Relaxed structures: I41md NbP(001) on P6/mmm NbAu2(10-11)

4 cells of NbP(001) on 2 of NbAu2(10-11), with [1-10] along [1-210]; the film is strained by +3.2% and −1.4% in the plane and −0.7% along its normal. The learned potential PET-MAD placed the film on the substrate, for up to three pairs of terminations. DFT then relaxed up to 6 Å on each side of the interface, with the rest of the substrate held and the rest of the film rigid, and the same atoms of each slab alone.

The interface (24 Au, 32 Nb and 20 P atoms), relaxed in r2SCAN+rVV10:
76
Lattice="4.6504 0 0 0 9.7348 0 0 0 40.32" pbc="T T F"
Au 0.002 4.682 7.085
Au 2.327 9.55 7.085
Au 0 1.139 7.619
Nb 2.324 2.896 7.637
Au 2.326 6.006 7.619
Nb 4.649 7.763 7.637
Au 4.649 3.182 9.392
Au 2.324 8.049 9.392
Nb 2.324 1.331 9.686
Nb 4.649 6.198 9.686
Au 2.324 4.349 10.056
Au 4.649 9.217 10.056
Au 0 1.625 11.637
Au 2.325 6.493 11.637
Nb 0 4.605 11.986
Nb 2.325 9.473 11.986
Au 2.325 2.727 12.363
Au 0 7.594 12.363
Au 0 0.081 13.871
Au 2.325 4.949 13.871
Nb 0.004 3.148 14.198
Nb 2.325 7.905 14.249
Au 2.326 1.254 14.598
Au 0 6.003 14.652
Au 2.338 3.488 16.162
Au 0.005 8.091 16.243
Nb 0.002 1.583 16.361
Nb 2.336 6.399 16.69
Au 2.329 9.327 16.686
Au 0.013 4.629 17.057
Au 2.314 1.719 18.263
Nb 4.642 0.082 18.474
Au 0 6.605 19
Au 4.642 2.767 19.081
Nb 2.341 4.539 19.058
Au 2.321 8.306 19.156
Nb 2.378 1.755 21.017
Nb 0.03 9.08 21.067
Nb 0.065 4.393 21.169
Nb 2.336 6.563 21.158
P 2.388 4.16 21.942
P 0.04 1.804 21.965
P 2.365 9.116 21.978
P 0.012 6.726 22.052
Nb 3.533 0.578 23.885
Nb 1.207 3.018 23.868
Nb 3.51 5.425 23.905
Nb 1.222 7.891 23.908
P 1.211 0.59 24.822
P 3.528 3.009 24.82
P 1.193 5.439 24.824
P 3.538 7.882 24.837
Nb 0.042 1.795 26.717
Nb 2.367 4.229 26.717
Nb 0.042 6.662 26.717
Nb 2.367 9.096 26.717
P 2.369 1.795 27.647
P 0.044 4.229 27.647
P 2.369 6.663 27.647
P 0.044 9.096 27.647
Nb 1.208 0.578 29.528
Nb 3.533 3.011 29.528
Nb 1.208 5.445 29.528
Nb 3.533 7.879 29.528
P 3.533 0.578 30.485
P 1.208 3.012 30.485
P 3.533 5.445 30.485
P 1.208 7.879 30.485
Nb 2.37 1.792 32.414
Nb 0.045 4.226 32.414
Nb 2.37 6.659 32.414
Nb 0.045 9.093 32.414
P 0.044 1.791 33.287
P 2.369 4.225 33.287
P 0.044 6.658 33.287
P 2.369 9.092 33.287

The strained slab of I41md NbP(001) alone (20 Nb and 20 P atoms), relaxed in r2SCAN+rVV10:
40
Lattice="4.6504 0 0 0 9.7348 0 0 0 25.6" pbc="T T F"
Nb 2.368 1.832 6.685
Nb 0.043 4.267 6.685
Nb 2.368 6.699 6.685
Nb 0.043 9.134 6.685
P 0.043 1.833 7.491
P 2.368 4.266 7.491
P 0.043 6.7 7.491
P 2.368 9.133 7.491
Nb 3.53 0.615 9.394
Nb 1.205 3.049 9.394
Nb 3.53 5.483 9.394
Nb 1.205 7.916 9.394
P 1.205 0.615 10.337
P 3.53 3.049 10.337
P 1.205 5.483 10.337
P 3.53 7.916 10.337
Nb 0.043 1.832 12.226
Nb 2.368 4.266 12.226
Nb 0.043 6.7 12.226
Nb 2.368 9.133 12.226
P 2.369 1.833 13.156
P 0.044 4.266 13.156
P 2.369 6.7 13.156
P 0.044 9.134 13.156
Nb 1.208 0.615 15.037
Nb 3.533 3.049 15.037
Nb 1.208 5.482 15.037
Nb 3.533 7.916 15.037
P 3.534 0.616 15.994
P 1.208 3.049 15.994
P 3.534 5.483 15.994
P 1.208 7.916 15.994
Nb 2.371 1.829 17.923
Nb 0.045 4.263 17.923
Nb 2.371 6.697 17.923
Nb 0.045 9.13 17.923
P 0.044 1.828 18.796
P 2.369 4.262 18.796
P 0.044 6.696 18.796
P 2.369 9.129 18.796
